Relaxed point defects in InAl4N5 (Cmc21)

Each is one defect in a periodic cell, named by the atoms that it adds and removes. Nearby atoms may have rearranged, and its site needn't be the most stable one. Unless it was free, the lattice is the bulk crystal's, which may come from another functional.

In in place of one N atom (Al32In9N39, charge -3, atomic moments summing to 0.6 μB), loosely relaxed in r2SCAN:
80
Lattice="-8.021 -2.7528 5.1072 8.021 2.7528 5.1072 -8.021 8.2585 0" pbc="T T T"
N -3.293 1.908 1.895
N -4.868 4.601 1.921
N -1.895 4.594 1.905
N -3.301 7.229 1.929
N -9.926 7.454 1.854
N -6.127 7.483 1.912
N -0.032 1.682 2.103
N -8.027 4.281 2.09
In -8.015 6.469 2.229
Al -1.741 0.972 2.416
In 0.008 3.832 2.532
Al -4.768 0.93 2.57
Al 1.619 0.938 2.57
Al -6.349 3.662 2.595
Al -3.329 3.661 2.565
Al -4.81 6.368 2.564
Al -1.747 6.361 2.558
Al -3.504 8.982 2.677
N -1.873 0.938 4.261
N -11.318 6.371 4.295
N -7.931 6.661 4.328
N -6.202 -1.905 4.439
N 1.738 0.915 4.437
N -1.854 6.331 4.442
N -4.828 0.897 4.488
N -9.825 3.631 4.46
N -6.251 3.637 4.473
N -3.241 3.638 4.483
N 3.225 3.628 4.472
N -12.797 3.651 4.488
N 1.873 6.288 4.466
N -4.825 6.365 4.466
Al -9.698 7.348 4.595
N -3.347 9.087 4.605
N -0.013 3.875 4.723
N -8.021 1.2 4.754
In 0.005 7.182 5.034
Al -6.339 7.389 5.048
Al -1.742 10.117 4.981
In -7.971 -0.931 5.074
Al -4.731 -0.926 5.096
Al -3.27 1.828 5.1
Al 3.19 1.847 5.139
Al -11.265 4.635 5.119
Al -4.782 4.587 5.109
Al -1.721 4.592 5.124
Al 1.709 4.566 5.139
Al 4.711 4.642 5.118
Al -3.305 7.289 5.141
Al 3.264 7.356 5.109
N 0.022 9.376 5.061
In -0.11 1.699 5.177
Al -9.73 1.892 5.153
Al -6.318 1.895 5.163
Al -14.285 4.632 5.168
In -8.087 4.695 5.206
N -5.992 7.537 6.883
N -4.881 -0.914 7.022
N -6.101 1.832 7.017
N -3.187 1.925 7.033
N 3.154 1.931 7.019
N -4.788 4.613 7.017
N -1.829 4.674 7.005
N 1.837 4.686 7.012
In -9.52 7.165 6.951
N -3.161 7.335 7.022
N -8.002 3.9 7.218
N 0.061 1.833 7.355
Al -3.347 9.163 7.52
Al -4.673 0.857 7.659
Al 1.69 0.925 7.667
Al -6.26 3.579 7.687
Al -3.268 3.702 7.659
In 0.018 3.892 7.686
Al -4.72 6.436 7.657
Al -1.687 6.416 7.694
Al -1.627 1.121 7.791
In -7.488 6.178 7.898
N -3.209 3.678 9.573
N -1.815 0.963 9.663
